Relaxed crystal structures

Pb2IF3 (P4/nmm), relaxed in r2SCAN+rVV10:
{"group": "P4/nmm", "origin": 2, "cell": {"a": 4.182, "c": 14.886}, "sites": [["Pb", "2c", 0.25, 0.25, 0.0986], ["Pb", "2c", 0.25, 0.25, 0.7056], ["F", "2a", 0.75, 0.25, 0], ["F", "4f", 0.75, 0.25, 0.1963], ["I", "2c", 0.25, 0.25, 0.3998]]}

Pb2SnBrF5 (P4mm), relaxed in r2SCAN+rVV10:
{"group": "P4mm", "cell": {"a": 4.196, "c": 9.026}, "sites": [["Pb", "1b", 0.5, 0.5, 0.8369], ["Pb", "1a", 0, 0, 0.1438], ["Sn", "1b", 0.5, 0.5, 0.4282], ["Br", "1a", 0, 0, 0.6888], ["F", "2c", 0.5, 0, -0.0144], ["F", "2c", 0.5, 0, 0.3464], ["F", "1b", 0.5, 0.5, 0.192]]}

Pb2SnBrF5 (Cm), relaxed in r2SCAN+rVV10:
{"group": "Cm", "cell": {"a": 5.946, "b": 5.922, "c": 9.154, "beta": 90.99}, "sites": [["Pb", "2a", 0, 0, 0], ["Pb", "2a", 0.4584, 0, 0.6923], ["Sn", "2a", 0.0142, 0, 0.405], ["Br", "2a", 0.5153, 0, 0.1484], ["F", "2a", 0.0411, 0, 0.6413], ["F", "4b", 0.2573, 0.2499, 0.8535], ["F", "4b", 0.275, 0.2519, 0.4869]]}

Pb2SnClF5 (Cm), relaxed in r2SCAN+rVV10:
{"group": "Cm", "cell": {"a": 5.871, "b": 5.848, "c": 9.091, "beta": 91}, "sites": [["Pb", "2a", 0, 0, 0], ["Pb", "2a", 0.4639, 0, 0.6857], ["Sn", "2a", 0.0165, 0, 0.3896], ["Cl", "2a", 0.5162, 0, 0.1289], ["F", "2a", 0.0388, 0, 0.6282], ["F", "4b", 0.2562, 0.25, 0.8471], ["F", "4b", 0.2745, 0.2514, 0.4716]]}

Pb2SnIF5 (Cm), relaxed in r2SCAN+rVV10:
{"group": "Cm", "cell": {"a": 6.044, "b": 6.013, "c": 9.509, "beta": 90.86}, "sites": [["Pb", "2a", 0, 0, 0], ["Pb", "2a", 0.4528, 0, 0.7098], ["Sn", "2a", 0.0124, 0, 0.4402], ["I", "2a", 0.5169, 0, 0.1755], ["F", "2a", 0.0458, 0, 0.6676], ["F", "4b", 0.2602, 0.2495, 0.8659], ["F", "4b", 0.2775, 0.2532, 0.5193]]}
